Relaxed structures: Pnma YScO3(001) on F-43m InSb(110)

2 cells of YScO3(001) on 3 of InSb(110), with [010] along [1-1-2]; the film is strained by +1.4% and −1.1% in the plane and +0.0% along its normal. The learned potential PET-MAD placed the film on the substrate, for up to three pairs of terminations. DFT then relaxed up to 6 Å on each side of the interface, with the rest of the substrate held and the rest of the film rigid, and the same atoms of each slab alone.

The strained slab of Pnma YScO3(001) alone (84 O, 28 Sc and 28 Y atoms), relaxed in r2SCAN+rVV10:
140
Lattice="4.6157 6.5275 0 -9.2313 6.5275 0 0 0 32" pbc="T T F"
O -1.201 3.333 7.125
O 0.886 6.287 7.125
O -5.974 6.653 7.1
O -3.834 9.68 7.1
O -4.385 12.694 7.201
Y 2.791 7.62 7.613
O 0.873 8.977 7.68
Y -4.099 7.597 7.788
Sc -2.85 4.226 7.948
Y 0.593 4.28 7.877
Sc -7.601 7.537 7.867
Sc -0.505 7.544 7.949
Sc -5.211 10.917 7.867
O -2.239 6.282 8.027
Y -2.168 11.127 8.053
O -6.798 9.505 8.184
O -4.734 4.896 8.944
O -1.765 9.096 8.944
O -0.101 1.656 9.021
O 2.833 5.808 9.021
O -7.116 6.553 9.553
O -4.128 10.784 9.557
O -2.422 3.733 9.805
O 0.103 7.305 9.806
O 0.181 4.571 9.95
O -4.536 7.905 9.881
Y 0.133 9.501 10.404
Y -4.536 12.799 10.474
Sc -0.779 2.776 10.606
Sc -5.347 6.021 10.608
Sc 1.553 6.076 10.608
Sc -3.029 9.298 10.61
Y -1.603 5.833 10.745
Y -6.267 9.135 10.732
O 2.908 7.539 11.288
O -1.636 10.751 11.281
O 0.969 2.261 11.647
O 2.625 4.602 11.646
O -3.668 5.589 11.683
O -2.062 7.86 11.684
O -1.359 3.884 12.272
O 0.314 6.248 12.273
O -5.975 7.148 12.272
O -4.302 9.512 12.273
O 0.641 9.142 12.609
O -3.975 12.406 12.609
Y 0.655 4.234 13.199
Y -3.961 7.498 13.199
Sc -3.082 4.434 13.31
Sc -7.698 7.697 13.31
Sc -0.775 7.696 13.31
Sc -5.391 10.96 13.31
Y 2.411 7.895 13.421
Y -2.204 11.159 13.421
O -2.189 6.248 14.01
O -6.804 9.512 14.01
O -0.189 1.717 14.348
O -4.805 4.981 14.348
O 2.754 5.88 14.349
O -1.862 9.144 14.349
O -2.498 3.349 14.98
O -7.114 6.613 14.98
O 0.444 7.51 14.981
O -4.172 10.774 14.981
O 0.118 4.616 15.32
O -4.497 7.88 15.32
Y 0.104 9.527 15.91
Y -4.512 12.791 15.91
Sc -0.775 2.802 16.019
Sc -5.391 6.066 16.019
Sc 1.532 6.064 16.02
Sc -3.083 9.328 16.02
Y -1.653 5.866 16.128
Y -6.269 9.13 16.128
O 2.947 7.511 16.72
O -1.669 10.775 16.72
O 0.947 2.252 17.057
O 2.621 4.617 17.058
O -3.669 5.516 17.057
O -1.995 7.88 17.058
O -1.359 3.884 17.691
O 0.314 6.248 17.692
O -5.975 7.148 17.691
O -4.302 9.512 17.692
O 0.641 9.142 18.028
O -3.975 12.406 18.028
Y 0.655 4.234 18.618
Y -3.961 7.498 18.618
Sc -3.082 4.434 18.729
Sc -7.698 7.697 18.729
Sc -0.775 7.696 18.729
Sc -5.391 10.96 18.729
Y 2.411 7.895 18.84
Y -2.204 11.159 18.84
O -2.189 6.248 19.429
O -6.804 9.512 19.429
O -0.189 1.717 19.767
O -4.805 4.981 19.767
O 2.754 5.88 19.768
O -1.862 9.144 19.768
O -2.521 3.316 20.376
O -7.137 6.58 20.376
O 0.468 7.543 20.374
O -4.147 10.806 20.374
O 0.111 4.622 20.727
O -4.505 7.886 20.727
Y 0.088 9.535 21.316
Y -4.527 12.799 21.316
Sc -0.794 2.838 21.425
Sc -5.41 6.102 21.425
Sc 1.49 6.07 21.422
Sc -3.126 9.334 21.422
Y -1.649 5.863 21.596
Y -6.265 9.127 21.596
O 2.955 7.507 22.1
O -1.661 10.771 22.1
O 0.911 2.174 22.392
O 2.677 4.68 22.393
O -3.705 5.438 22.392
O -1.939 7.944 22.393
O -1.428 3.951 23.048
O 0.229 6.298 23.046
O -6.043 7.215 23.048
O -4.387 9.561 23.046
O 0.672 9.12 23.851
O -3.944 12.384 23.851
Y 0.593 4.285 24.112
Sc -3.219 4.592 24.135
Y -4.023 7.549 24.112
Sc -0.971 7.773 24.132
Sc -7.835 7.856 24.135
Sc -5.586 11.037 24.132
Y 2.532 7.806 24.183
Y -2.083 11.07 24.183
O -2.18 6.241 24.648
O -6.796 9.505 24.648
O -0.261 2.21 24.913
O -4.877 5.474 24.913
O 2.259 5.777 24.91
O -2.356 9.041 24.91
